Relaxed surfaces of MnVCuO4 (Cmcm)

Miller indices refer to the conventional cell with roughly a = 5.8 Å, b = 8.8 Å, c = 6.4 Å. A slab's termination, or an adsorbate's site, needn't be the most stable one. Unless it was free, the lattice is the bulk crystal's, which may come from another functional.

A (010) slab with CO added as an adsorbate (1 C, 4 Cu, 4 Mn, 17 O and 4 V atoms), relaxed in r2SCAN+U with the first 10 atoms held:
30
Lattice="5.8133 0 0 0 6.3838 0 0 0 23.3325" pbc="T T F"
O 2.904 0.204 6.024
O 2.904 2.987 6.019
Cu 2.903 4.787 6.048
V 2.904 1.597 6.955
O 1.428 1.595 8.005
O 4.38 1.601 8.005
Mn 5.811 0.032 8.406
Mn 5.811 3.163 8.405
O 1.426 4.788 8.368
O 4.384 4.79 8.368
V 2.904 4.79 9.31
Cu 2.904 1.598 9.658
O 2.904 3.395 10.307
O 2.901 6.185 10.307
O 0.007 0.215 10.529
O 0.006 2.98 10.528
Cu 5.806 4.789 11.144
V 5.788 1.598 11.541
O 4.289 1.597 12.428
Mn 2.92 3.233 12.425
Mn 2.92 6.346 12.425
O 1.427 1.598 12.555
O 1.502 4.79 12.753
O 4.35 4.789 12.804
V 0.045 4.79 13.83
Cu 1.023 1.596 14.734
O 0.095 3.371 14.704
O 0.097 6.209 14.704
C 2.507 1.599 15.75
O 3.356 1.597 16.503

A (010) slab with H2O added as an adsorbate (4 Cu, 2 H, 4 Mn, 17 O and 4 V atoms), relaxed in r2SCAN+U with the first 10 atoms held:
31
Lattice="5.8133 0 0 0 6.3838 0 0 0 23.3325" pbc="T T F"
O 2.904 0.204 6.024
O 2.904 2.987 6.019
Cu 2.903 4.787 6.048
V 2.904 1.597 6.955
O 1.428 1.595 8.005
O 4.38 1.601 8.005
Mn 5.811 0.032 8.406
Mn 5.811 3.163 8.405
O 1.426 4.788 8.368
O 4.384 4.79 8.368
V 2.905 4.777 9.319
Cu 2.903 1.529 9.673
O 2.907 3.355 10.284
O 2.904 6.131 10.373
O 0.001 0.188 10.51
O 5.811 2.981 10.505
Cu 5.808 4.78 11.141
V 5.812 1.587 11.5
Mn 2.908 3.179 12.386
O 1.453 1.594 12.467
O 4.354 1.59 12.46
Mn 2.906 6.348 12.554
O 1.463 4.719 12.835
O 4.359 4.716 12.832
V 0.004 4.705 13.862
Cu 0.011 1.525 14.7
O 2.917 0.27 14.775
O 0.005 3.325 14.804
O 5.811 6.095 14.859
H 2.139 6.308 15.237
H 3.719 6.329 15.213

A (010) slab (4 Cu, 4 Mn, 16 O and 4 V atoms), relaxed in r2SCAN+U with the first 10 atoms held:
28
Lattice="5.8133 0 0 0 6.3838 0 0 0 23.3325" pbc="T T F"
O 2.904 0.204 6.024
O 2.904 2.987 6.019
Cu 2.903 4.787 6.048
V 2.904 1.597 6.955
O 1.428 1.595 8.005
O 4.38 1.601 8.005
Mn 5.811 0.032 8.406
Mn 5.811 3.163 8.405
O 1.426 4.788 8.368
O 4.384 4.79 8.368
V 2.905 4.787 9.311
Cu 2.905 1.591 9.662
O 2.906 3.393 10.31
O 2.904 6.176 10.317
O 5.812 0.205 10.52
O 5.812 2.989 10.523
Cu 5.808 4.789 11.167
V 5.812 1.596 11.524
Mn 2.905 3.223 12.428
Mn 2.905 6.35 12.431
O 1.476 1.594 12.468
O 4.335 1.593 12.469
O 1.476 4.787 12.831
O 4.337 4.786 12.828
V 5.813 4.783 13.88
Cu 5.811 1.587 14.789
O 5.812 3.389 14.809
O 5.811 6.169 14.82
